Relaxed point defects in TcV6Ru (I4/mmm)

Each is one defect in a periodic cell, named by the atoms that it adds and removes. Nearby atoms may have rearranged, and its site needn't be the most stable one. Unless it was free, the lattice is the bulk crystal's, which may come from another functional.

One V vacancy (Ru9Tc9V53), relaxed in r2SCAN:
71
Lattice="-6.3049 -6.3049 -5.9956 -6.3049 6.3049 -5.9956 6.3049 6.3049 -5.9956" pbc="T T T"
V -4.176 4.176 -14.985
V -8.402 2.105 -13.494
V -4.207 2.105 -13.494
V -2.105 4.207 -13.494
V -6.305 4.255 -13.542
V -4.255 6.305 -13.542
V -2.105 8.402 -13.494
Tc -8.409 0 -11.986
Tc -4.201 0 -11.986
Tc 0 0 -11.987
Ru -6.305 2.106 -11.998
Ru -2.097 2.097 -11.981
Tc -4.211 4.211 -12.003
Tc 0 4.201 -11.986
Ru -2.106 6.305 -11.998
Tc 0 8.409 -11.986
V -6.305 0 -10.487
V -8.41 2.099 -10.488
V -4.199 2.099 -10.488
V -6.305 4.2 -10.491
V -2.099 4.199 -10.488
V -4.2 6.305 -10.491
V 0 6.305 -10.487
V -2.099 8.41 -10.488
V -10.555 0 -10.443
V -2.055 0 -10.443
V 0 2.055 -10.443
V 0 10.555 -10.443
V -6.305 -2.098 -8.989
V -2.129 -2.129 -8.99
V -8.427 0 -8.998
V -4.183 0 -8.998
V -6.305 2.098 -8.989
V -2.129 2.129 -8.99
V 2.129 2.129 -8.99
V -4.207 4.207 -8.999
V 0 4.183 -8.998
V -2.098 6.305 -8.989
V 2.098 6.305 -8.989
V 0 8.427 -8.998
V -6.305 -4.199 -7.494
V -4.2 -2.097 -7.499
V -6.305 0 -7.502
V -2.05 0 -7.547
V 0 2.05 -7.547
V -4.2 2.097 -7.499
V -6.305 4.199 -7.494
V -2.097 4.2 -7.499
V 2.097 4.2 -7.499
V -4.199 6.305 -7.494
V 0 6.305 -7.502
V 4.199 6.305 -7.494
Ru -4.207 -4.207 -5.985
Tc -2.094 -2.094 -6.007
Ru -4.199 0 -6.002
Ru 0 0 -5.996
Tc -2.094 2.094 -6.007
Tc 2.094 2.094 -6.007
Ru -4.207 4.207 -5.985
Ru 0 4.199 -6.002
Ru 4.207 4.207 -5.985
V -4.206 -2.105 -4.492
V -2.105 0 -4.495
V -4.206 2.105 -4.492
V 0 2.105 -4.495
V -2.105 4.206 -4.492
V 2.105 4.206 -4.492
V -2.098 -2.098 -3.003
V 0 0 -2.991
V -2.098 2.098 -3.003
V 2.098 2.098 -3.003

One Tc vacancy (Ru9Tc8V54), relaxed in r2SCAN:
71
Lattice="-6.3049 -6.3049 -5.9956 -6.3049 6.3049 -5.9956 6.3049 6.3049 -5.9956" pbc="T T T"
V -4.209 4.209 -14.994
V -8.411 2.094 -13.501
V -4.199 2.094 -13.501
V -6.305 4.198 -13.503
V -2.094 4.199 -13.501
V -4.198 6.305 -13.503
V -2.094 8.411 -13.501
Ru -6.305 2.098 -11.991
Ru -2.099 2.099 -11.991
Tc -4.197 4.197 -11.991
Ru -2.098 6.305 -11.991
V -10.569 0 -10.521
V -6.305 0 -10.487
V -2.041 0 -10.521
V 0 2.041 -10.521
V -8.411 2.094 -10.481
V -4.199 2.094 -10.481
V -6.305 4.198 -10.479
V -2.094 4.199 -10.481
V -4.198 6.305 -10.479
V 0 6.305 -10.487
V -2.094 8.411 -10.481
V 0 10.569 -10.521
V -6.305 -2.104 -8.988
V -2.096 -2.096 -8.998
V -8.409 0 -8.998
V -4.201 0 -8.998
V 0 0 -8.973
V -6.305 2.104 -8.988
V -2.096 2.096 -8.998
V 2.096 2.096 -8.998
V -4.209 4.209 -8.989
V 0 4.201 -8.998
V -2.104 6.305 -8.988
V 2.104 6.305 -8.988
V 0 8.409 -8.998
V -6.305 -4.264 -7.466
V -4.211 -2.106 -7.505
V -6.305 0 -7.5
V -2.107 0 -7.508
V -4.211 2.106 -7.505
V 0 2.107 -7.508
V -2.106 4.211 -7.505
V 2.106 4.211 -7.505
V -6.305 4.264 -7.466
V -4.264 6.305 -7.466
V 0 6.305 -7.5
V 4.264 6.305 -7.466
Ru -4.206 -4.206 -5.996
Tc -6.305 -2.114 -5.996
Tc -2.107 -2.107 -5.996
Ru -4.207 0 -5.996
Ru 0 0 -5.996
Tc -6.305 2.114 -5.996
Tc -2.107 2.107 -5.996
Tc 2.107 2.107 -5.996
Ru -4.206 4.206 -5.996
Ru 0 4.207 -5.996
Ru 4.206 4.206 -5.996
Tc -2.114 6.305 -5.996
Tc 2.114 6.305 -5.996
V -4.211 -2.106 -4.486
V -2.107 0 -4.484
V -4.211 2.106 -4.486
V 0 2.107 -4.484
V -2.106 4.211 -4.486
V 2.106 4.211 -4.486
V -2.096 -2.096 -2.993
V 0 0 -3.018
V -2.096 2.096 -2.993
V 2.096 2.096 -2.993

One Ru vacancy (Ru8Tc9V54), relaxed in r2SCAN:
71
Lattice="-6.3049 -6.3049 -5.9956 -6.3049 6.3049 -5.9956 6.3049 6.3049 -5.9956" pbc="T T T"
V -4.209 4.209 -14.978
V -8.398 2.107 -13.502
V -4.212 2.107 -13.502
V -2.107 4.212 -13.502
V -6.305 4.269 -13.461
V -4.269 6.305 -13.461
V -2.107 8.398 -13.502
Ru -6.305 2.11 -11.991
Ru -2.107 2.107 -11.991
Tc -4.203 4.203 -11.991
Ru -2.11 6.305 -11.991
V -10.499 0 -10.483
V -6.305 0 -10.488
V -2.111 0 -10.483
V -8.398 2.107 -10.48
V -4.212 2.107 -10.48
V 0 2.111 -10.483
V -2.107 4.212 -10.48
V -6.305 4.269 -10.521
V -4.269 6.305 -10.521
V 0 6.305 -10.488
V -2.107 8.398 -10.48
V 0 10.499 -10.483
V -6.305 -2.102 -8.988
V -2.096 -2.096 -8.982
V -8.407 0 -8.999
V -4.203 0 -8.999
V 0 0 -9.037
V -6.305 2.102 -8.988
V -2.096 2.096 -8.982
V 2.096 2.096 -8.982
V -4.209 4.209 -9.005
V 0 4.203 -8.999
V -2.102 6.305 -8.988
V 2.102 6.305 -8.988
V 0 8.407 -8.999
V -6.305 -4.194 -7.504
V -4.198 -2.093 -7.507
V -6.305 0 -7.499
V -2.036 0 -7.465
V 0 2.036 -7.465
V -4.198 2.093 -7.507
V -6.305 4.194 -7.504
V -2.093 4.198 -7.507
V 2.093 4.198 -7.507
V -4.194 6.305 -7.504
V 0 6.305 -7.499
V 4.194 6.305 -7.504
Ru -4.198 -4.198 -5.996
Tc -6.305 -2.099 -5.996
Tc -2.102 -2.102 -5.996
Ru -4.195 0 -5.996
Tc -6.305 2.099 -5.996
Tc -2.102 2.102 -5.996
Tc 2.102 2.102 -5.996
Ru -4.198 4.198 -5.996
Ru 0 4.195 -5.996
Ru 4.198 4.198 -5.996
Tc -2.099 6.305 -5.996
Tc 2.099 6.305 -5.996
V -4.198 -2.093 -4.485
V -2.036 0 -4.526
V 0 2.036 -4.526
V -4.198 2.093 -4.485
V -2.093 4.198 -4.485
V 2.093 4.198 -4.485
V -2.096 -2.096 -3.009
V 0 0 -2.954
V -2.096 2.096 -3.009
V 2.096 2.096 -3.009
Tc 0 0 0
